Relaxed structures: P63/mmc Cr2AlC(0001) on Pm-3m LaPd3(111)

13 cells of Cr2AlC(0001) on 3 of LaPd3(111), with [2-750] along [1-21]; the film is strained by +0.6% and +0.6% in the plane and −0.6% along its normal. The learned potential PET-MAD placed the film on the substrate, for up to three pairs of terminations. DFT then relaxed up to 6 Å on each side of the interface, with the rest of the substrate held and the rest of the film rigid, and the same atoms of each slab alone.

The interface (26 Al, 26 C, 52 Cr, 15 La and 45 Pd atoms), relaxed in r2SCAN+rVV10:
164
Lattice="0 10.2481 0 -8.8751 -5.124 0 0 0 35.84" pbc="T T F"
La -2.961 -1.696 6.565
La -5.919 3.428 6.565
La -0.003 3.428 6.565
Pd -7.376 -4.253 6.795
Pd -5.914 -1.72 6.798
Pd -7.417 0.872 6.797
Pd -4.417 0.871 6.795
Pd -1.5 0.872 6.797
Pd -8.873 3.404 6.798
Pd -2.956 3.404 6.798
Pd -4.459 5.996 6.797
Pd -1.459 5.995 6.795
Pd -7.428 -2.541 9.104
Pd -4.402 -2.537 9.106
La -5.916 0.003 9.121
Pd -2.958 -0.033 9.107
La 0.001 0.003 9.121
Pd -7.361 2.587 9.106
Pd -4.469 2.583 9.104
Pd -1.444 2.587 9.106
Pd -5.916 5.091 9.107
La -2.957 5.127 9.121
Pd 0 5.091 9.107
Pd -1.511 7.708 9.104
La -5.917 -3.416 11.524
Pd -7.396 -0.854 11.524
Pd -4.438 -0.854 11.524
Pd -1.479 -0.854 11.524
Pd -5.917 1.708 11.524
La -2.958 1.708 11.524
Pd 0 1.708 11.524
Pd -7.396 4.27 11.524
Pd -4.438 4.27 11.524
Pd -1.479 4.27 11.524
Pd -2.958 6.832 11.524
La 0 6.832 11.524
Pd -7.362 -4.24 13.947
Pd -5.93 -1.714 13.937
La -2.96 -1.705 13.948
Pd -4.4 0.89 13.934
Pd -1.484 0.871 13.939
Pd -8.871 3.371 13.934
Pd -2.959 3.377 13.945
Pd -4.486 5.999 13.938
Pd -1.468 5.979 13.938
Pd -7.439 0.877 13.955
La -5.923 3.42 13.967
La -0.004 3.421 13.986
La -5.886 0.068 16.119
La -8.829 5.082 16.117
La -3.023 5.108 16.119
Pd -4.53 -2.551 16.472
Pd -2.89 0.066 16.48
Pd -1.451 7.602 16.485
Pd -7.473 2.497 16.64
Pd -4.327 2.528 16.632
Pd -5.941 5.228 16.65
Pd -7.334 -2.436 16.707
Pd -1.405 2.464 16.708
Pd -0.124 5.126 16.706
Al -8.873 -1.691 18.676
Al -6.812 -3.753 18.769
Al -3.507 -0.131 18.832
Al -8.106 1.125 18.766
Al -5.465 1.914 18.812
Al -2.811 2.687 18.771
Al -7.44 3.821 18.807
Al -4.807 4.584 18.82
Al -4.014 7.308 18.828
Al -1.33 8.27 18.829
Al -6.158 -1.106 18.904
Al -0.846 0.805 18.896
Al -1.847 5.496 18.893
Cr -6.578 0.662 20.835
Cr -5.905 3.44 20.85
Cr -3.164 4.247 20.833
Cr -7.975 5.41 20.833
Cr -7.285 -2.103 20.87
Cr -4.536 -1.311 20.873
Cr -1.832 -0.495 20.874
Cr -3.854 1.472 20.86
Cr -1.141 2.281 20.868
Cr -8.636 2.648 20.855
Cr -0.418 5.019 20.867
Cr -5.229 6.203 20.859
Cr -2.477 7.002 20.871
C -8.426 -3.267 21.92
C -5.687 -2.483 21.928
C -2.947 -1.685 21.939
C -7.713 -0.512 21.919
C -4.994 0.281 21.912
C -2.27 1.089 21.927
C -7.04 2.252 21.906
C -4.309 3.052 21.907
C -1.579 3.852 21.918
C -6.367 5.017 21.907
C -3.627 5.809 21.91
C -0.885 6.593 21.925
C -0.222 9.354 21.909
Cr -6.826 -3.667 22.977
Cr -8.864 -1.683 22.985
Cr -6.13 -0.9 22.98
Cr -3.406 -0.103 22.985
Cr -0.677 0.679 22.98
Cr -8.166 1.074 22.975
Cr -5.451 1.86 22.969
Cr -2.724 2.667 22.977
Cr -7.501 3.836 22.967
Cr -4.764 4.624 22.968
Cr -2.035 5.417 22.979
Cr -4.087 7.376 22.985
Cr -1.347 8.171 22.984
Al -7.27 -2.076 25.053
Al -4.539 -1.287 25.053
Al -1.808 -0.499 25.053
Al -6.587 0.683 25.053
Al -3.857 1.472 25.053
Al -1.126 2.26 25.053
Al -8.635 2.654 25.053
Al -5.905 3.442 25.053
Al -3.174 4.231 25.053
Al -0.443 5.019 25.053
Al -7.953 5.413 25.053
Al -5.222 6.202 25.053
Al -2.491 6.99 25.053
Cr -6.818 -3.655 27.147
Cr -8.866 -1.684 27.147
Cr -6.135 -0.896 27.147
Cr -3.404 -0.107 27.147
Cr -0.673 0.681 27.147
Cr -8.183 1.075 27.147
Cr -5.452 1.863 27.147
Cr -2.722 2.652 27.147
Cr -7.5 3.834 27.147
Cr -4.77 4.623 27.147
Cr -2.039 5.411 27.147
Cr -4.087 7.382 27.147
Cr -1.356 8.17 27.147
C -8.409 -3.259 28.235
C -5.679 -2.471 28.235
C -2.948 -1.682 28.235
C -7.727 -0.5 28.235
C -4.996 0.288 28.235
C -2.265 1.077 28.235
C -7.044 2.259 28.235
C -4.313 3.047 28.235
C -1.583 3.836 28.235
C -6.362 5.018 28.235
C -3.631 5.807 28.235
C -0.9 6.595 28.235
C -0.217 9.354 28.235
Cr -7.271 -2.078 29.232
Cr -4.541 -1.29 29.232
Cr -1.81 -0.501 29.232
Cr -6.589 0.681 29.232
Cr -3.858 1.47 29.232
Cr -1.127 2.258 29.232
Cr -8.637 2.652 29.232
Cr -5.906 3.44 29.232
Cr -3.175 4.229 29.232
Cr -0.444 5.017 29.232
Cr -7.954 5.411 29.232
Cr -5.223 6.199 29.232
Cr -2.493 6.988 29.232

The strained slab of P63/mmc Cr2AlC(0001) alone (26 Al, 26 C and 52 Cr atoms), relaxed in r2SCAN+rVV10:
104
Lattice="0 10.2481 0 -8.8751 -5.124 0 0 0 24" pbc="T T F"
Al -6.822 -3.654 6.84
Al -8.873 -1.692 6.844
Al -6.133 -0.901 6.842
Al -3.403 -0.117 6.845
Al -0.673 0.675 6.84
Al -8.186 1.064 6.842
Al -5.454 1.859 6.843
Al -2.724 2.642 6.841
Al -7.498 3.831 6.843
Al -4.769 4.614 6.841
Al -2.038 5.413 6.84
Al -4.095 7.377 6.841
Al -1.35 8.165 6.84
Cr -7.273 -2.08 8.909
Cr -4.542 -1.292 8.911
Cr -1.81 -0.505 8.91
Cr -6.59 0.677 8.908
Cr -3.859 1.465 8.909
Cr -1.129 2.253 8.91
Cr -8.637 2.648 8.908
Cr -5.907 3.437 8.909
Cr -3.175 4.225 8.906
Cr -0.446 5.013 8.91
Cr -7.955 5.409 8.909
Cr -5.225 6.196 8.907
Cr -2.494 6.987 8.907
C -8.41 -3.264 9.974
C -5.68 -2.476 9.973
C -2.948 -1.687 9.973
C -7.728 -0.505 9.973
C -4.997 0.283 9.973
C -2.266 1.071 9.974
C -7.044 2.254 9.972
C -4.313 3.043 9.972
C -1.583 3.831 9.973
C -6.362 5.014 9.972
C -3.631 5.802 9.97
C -0.901 6.59 9.972
C -0.217 9.349 9.973
Cr -6.817 -3.659 11.033
Cr -8.866 -1.689 11.033
Cr -6.135 -0.9 11.033
Cr -3.404 -0.112 11.033
Cr -0.672 0.676 11.034
Cr -8.183 1.071 11.033
Cr -5.452 1.859 11.032
Cr -2.722 2.647 11.032
Cr -7.499 3.83 11.032
Cr -4.769 4.618 11.031
Cr -2.039 5.407 11.032
Cr -4.087 7.376 11.032
Cr -1.355 8.165 11.033
Al -7.271 -2.079 13.106
Al -4.54 -1.291 13.106
Al -1.809 -0.502 13.106
Al -6.588 0.68 13.106
Al -3.857 1.468 13.106
Al -1.126 2.257 13.106
Al -8.636 2.651 13.106
Al -5.905 3.439 13.106
Al -3.175 4.227 13.106
Al -0.444 5.016 13.106
Al -7.953 5.41 13.106
Al -5.222 6.198 13.106
Al -2.492 6.986 13.106
Cr -6.818 -3.658 15.2
Cr -8.867 -1.687 15.2
Cr -6.136 -0.899 15.2
Cr -3.405 -0.111 15.2
Cr -0.674 0.678 15.2
Cr -8.184 1.072 15.2
Cr -5.453 1.86 15.2
Cr -2.722 2.649 15.2
Cr -7.501 3.831 15.2
Cr -4.77 4.619 15.2
Cr -2.039 5.408 15.2
Cr -4.088 7.378 15.2
Cr -1.357 8.167 15.2
C -8.41 -3.262 16.288
C -5.679 -2.474 16.288
C -2.949 -1.686 16.288
C -7.727 -0.503 16.288
C -4.997 0.285 16.288
C -2.266 1.073 16.288
C -7.045 2.256 16.288
C -4.314 3.044 16.288
C -1.583 3.833 16.288
C -6.362 5.015 16.288
C -3.631 5.803 16.288
C -0.9 6.592 16.288
C -0.218 9.351 16.288
Cr -7.272 -2.081 17.285
Cr -4.541 -1.293 17.285
Cr -1.81 -0.504 17.285
Cr -6.589 0.678 17.285
Cr -3.858 1.466 17.285
Cr -1.128 2.255 17.285
Cr -8.637 2.649 17.285
Cr -5.907 3.437 17.285
Cr -3.176 4.225 17.285
Cr -0.445 5.014 17.285
Cr -7.955 5.408 17.285
Cr -5.224 6.196 17.285
Cr -2.493 6.984 17.285

The interface (26 Al, 26 C, 52 Cr, 15 La and 45 Pd atoms), relaxed in r2SCAN+rVV10:
164
Lattice="0 10.2481 0 -8.8751 -5.124 0 0 0 35.84" pbc="T T F"
La -2.961 -1.696 6.533
La -5.919 3.428 6.533
La -0.003 3.428 6.533
Pd -7.376 -4.253 6.763
Pd -5.914 -1.72 6.766
Pd -7.417 0.872 6.766
Pd -4.417 0.871 6.763
Pd -1.5 0.872 6.766
Pd -8.873 3.404 6.766
Pd -2.956 3.404 6.766
Pd -4.459 5.996 6.766
Pd -1.459 5.995 6.763
Pd -7.428 -2.541 9.072
Pd -4.402 -2.537 9.074
La -5.916 0.003 9.09
Pd -2.958 -0.033 9.075
La 0.001 0.003 9.09
Pd -7.361 2.587 9.074
Pd -4.469 2.583 9.072
Pd -1.444 2.587 9.074
Pd -5.916 5.091 9.075
La -2.957 5.127 9.09
Pd 0 5.091 9.075
Pd -1.511 7.708 9.072
La -5.917 -3.416 11.492
Pd -7.396 -0.854 11.492
Pd -4.438 -0.854 11.492
Pd -1.479 -0.854 11.492
Pd -5.917 1.708 11.492
La -2.958 1.708 11.492
Pd 0 1.708 11.492
Pd -7.396 4.27 11.492
Pd -4.438 4.27 11.492
Pd -1.479 4.27 11.492
Pd -2.958 6.832 11.492
La 0 6.832 11.492
La -8.857 -1.728 13.934
Pd -5.905 -1.72 13.947
La -2.954 -1.69 13.933
Pd -7.403 0.837 13.943
Pd -4.443 0.862 13.943
Pd -1.484 0.863 13.868
La -5.935 3.403 13.932
Pd -2.957 3.383 13.874
Pd -7.376 5.975 13.868
Pd -4.456 5.985 13.879
Pd -1.454 5.988 13.874
Pd -0.007 8.517 13.868
La -2.949 5.11 16.149
La -8.868 5.118 16.15
La -5.922 -0.019 16.277
Pd -7.198 -2.706 16.417
Pd -2.942 0.205 16.406
Pd -7.589 2.46 16.412
Pd -1.532 2.548 16.431
Pd -4.477 2.641 16.375
Pd -0.061 5.027 16.382
Pd -5.884 5.148 16.433
Pd -1.441 7.637 16.428
Pd -4.314 7.658 16.386
Cr -5.261 -2.755 18.73
Cr -8.018 -1.911 18.7
Cr -3.183 -0.832 18.71
Cr -8.647 0.836 18.73
Cr -3.838 1.979 18.734
Cr -6.535 2.813 18.704
Cr -1.756 3.931 18.74
Cr -4.601 4.708 18.741
Cr -2.509 6.785 18.735
Cr -5.912 0.019 18.802
Cr -1.175 1.237 18.761
Cr -7.227 5.553 18.758
Cr -0.47 8.638 18.755
C -8.874 -5.106 19.701
C -6.857 -3.108 19.742
C -2.735 0.768 19.747
C -8.153 2.397 19.739
C -3.388 3.568 19.725
C -1.377 5.555 19.72
C -4.104 6.306 19.72
C -4.772 -1.195 19.756
C -7.535 -0.361 19.756
C -5.434 1.617 19.756
C -0.672 2.781 19.802
C -6.144 4.349 19.804
C -2.055 8.299 19.802
Cr -8.42 -3.539 20.819
Cr -6.39 -1.559 20.817
Cr -1.581 -0.376 20.823
Cr -4.316 0.398 20.82
Cr -7.042 1.215 20.818
Cr -2.279 2.372 20.831
Cr -4.973 3.166 20.837
Cr -7.744 3.966 20.819
Cr -0.236 4.384 20.837
Cr -2.955 5.142 20.795
Cr -5.69 5.944 20.83
Cr -0.896 7.11 20.825
Cr -3.66 7.874 20.836
Al -5.24 -2.735 22.91
Al -7.967 -1.951 22.901
Al -3.182 -0.774 22.901
Al -5.916 0.02 22.905
Al -8.638 0.816 22.909
Al -1.135 1.2 22.909
Al -3.866 1.981 22.911
Al -6.596 2.783 22.902
Al -1.83 3.964 22.905
Al -4.539 4.759 22.904
Al -7.283 5.538 22.91
Al -2.497 6.71 22.906
Al -0.452 8.691 22.908
Cr -8.416 -3.524 24.979
Cr -6.368 -1.553 24.979
Cr -1.589 -0.371 24.979
Cr -4.32 0.418 24.979
Cr -7.051 1.206 24.979
Cr -2.272 2.389 24.979
Cr -5.003 3.177 24.979
Cr -7.733 3.965 24.979
Cr -0.224 4.359 24.979
Cr -2.954 5.148 24.979
Cr -5.685 5.936 24.979
Cr -0.906 7.118 24.979
Cr -3.637 7.907 24.979
C -8.873 -5.1 26.054
C -6.825 -3.129 26.054
C -4.777 -1.158 26.054
C -7.507 -0.37 26.054
C -2.728 0.812 26.054
C -5.459 1.601 26.054
C -8.19 2.389 26.054
C -0.68 2.783 26.054
C -3.411 3.571 26.054
C -6.142 4.36 26.054
C -1.363 5.542 26.054
C -4.094 6.331 26.054
C -2.046 8.301 26.054
Cr -5.231 -2.736 27.105
Cr -7.962 -1.947 27.105
Cr -3.183 -0.765 27.105
Cr -5.914 0.024 27.105
Cr -8.645 0.812 27.105
Cr -1.135 1.206 27.105
Cr -3.866 1.994 27.105
Cr -6.597 2.783 27.105
Cr -1.818 3.965 27.105
Cr -4.549 4.753 27.105
Cr -7.28 5.542 27.105
Cr -2.501 6.724 27.105
Cr -0.453 8.695 27.105
Al -8.419 -3.519 29.273
Al -6.371 -1.548 29.273
Al -1.592 -0.366 29.273
Al -4.323 0.422 29.273
Al -7.053 1.211 29.273
Al -2.275 2.393 29.273
Al -5.005 3.181 29.273
Al -7.736 3.97 29.273
Al -0.227 4.364 29.273
Al -2.957 5.152 29.273
Al -5.688 5.941 29.273
Al -0.909 7.123 29.273
Al -3.64 7.911 29.273

The strained slab of P63/mmc Cr2AlC(0001) alone (26 Al, 26 C and 52 Cr atoms), relaxed in r2SCAN+rVV10:
104
Lattice="0 10.2481 0 -8.8751 -5.124 0 0 0 24" pbc="T T F"
Cr -5.233 -2.756 6.755
Cr -7.964 -1.967 6.755
Cr -3.184 -0.785 6.755
Cr -5.916 0.004 6.755
Cr -8.646 0.792 6.755
Cr -1.137 1.186 6.755
Cr -3.867 1.975 6.755
Cr -6.598 2.763 6.755
Cr -1.82 3.945 6.755
Cr -4.55 4.734 6.755
Cr -7.281 5.522 6.756
Cr -2.502 6.705 6.755
Cr -0.454 8.675 6.755
C -6.827 -3.15 7.752
C -4.779 -1.179 7.752
C -7.509 -0.39 7.752
C 0 0.004 7.752
C -2.731 0.792 7.752
C -5.461 1.58 7.752
C -8.192 2.369 7.752
C -0.682 2.763 7.753
C -3.413 3.551 7.753
C -6.144 4.339 7.753
C -1.365 5.522 7.752
C -4.096 6.31 7.752
C -2.048 8.281 7.752
Cr -8.421 -3.545 8.835
Cr -6.372 -1.574 8.834
Cr -1.593 -0.392 8.835
Cr -4.324 0.396 8.834
Cr -7.055 1.185 8.834
Cr -2.276 2.367 8.835
Cr -5.007 3.155 8.835
Cr -7.738 3.944 8.835
Cr -0.228 4.338 8.834
Cr -2.958 5.127 8.834
Cr -5.69 5.915 8.835
Cr -0.911 7.097 8.834
Cr -3.642 7.885 8.834
Al -5.234 -2.758 10.914
Al -7.965 -1.97 10.914
Al -3.186 -0.787 10.914
Al -5.917 0.001 10.914
Al -8.648 0.789 10.914
Al -1.138 1.183 10.914
Al -3.869 1.972 10.914
Al -6.599 2.76 10.914
Al -1.82 3.943 10.914
Al -4.551 4.731 10.914
Al -7.282 5.519 10.914
Al -2.503 6.702 10.914
Al -0.455 8.672 10.914
Cr -8.418 -3.547 12.99
Cr -6.37 -1.576 12.99
Cr -1.591 -0.394 12.99
Cr -4.322 0.394 12.99
Cr -7.053 1.183 12.99
Cr -2.274 2.365 12.99
Cr -5.005 3.153 12.99
Cr -7.736 3.942 12.99
Cr -0.226 4.336 12.99
Cr -2.957 5.124 12.99
Cr -5.687 5.912 12.99
Cr -0.908 7.095 12.99
Cr -3.639 7.883 12.99
C -6.827 -3.153 14.065
C -4.779 -1.182 14.065
C -7.509 -0.393 14.065
C 0 0.001 14.065
C -2.73 0.789 14.065
C -5.461 1.577 14.065
C -8.192 2.366 14.065
C -0.682 2.76 14.065
C -3.413 3.548 14.065
C -6.144 4.336 14.065
C -1.365 5.519 14.065
C -4.096 6.307 14.065
C -2.048 8.278 14.065
Cr -5.234 -2.759 15.116
Cr -7.964 -1.971 15.116
Cr -3.186 -0.788 15.116
Cr -5.916 0 15.116
Cr -8.647 0.788 15.116
Cr -1.137 1.183 15.116
Cr -3.868 1.971 15.116
Cr -6.599 2.759 15.116
Cr -1.82 3.942 15.116
Cr -4.551 4.73 15.116
Cr -7.282 5.518 15.116
Cr -2.503 6.701 15.116
Cr -0.455 8.672 15.116
Al -8.421 -3.543 17.284
Al -6.373 -1.572 17.284
Al -1.594 -0.389 17.284
Al -4.325 0.399 17.284
Al -7.056 1.187 17.284
Al -2.277 2.37 17.284
Al -5.008 3.158 17.284
Al -7.738 3.946 17.284
Al -0.229 4.34 17.284
Al -2.959 5.129 17.284
Al -5.69 5.917 17.284
Al -0.911 7.1 17.284
Al -3.642 7.888 17.284
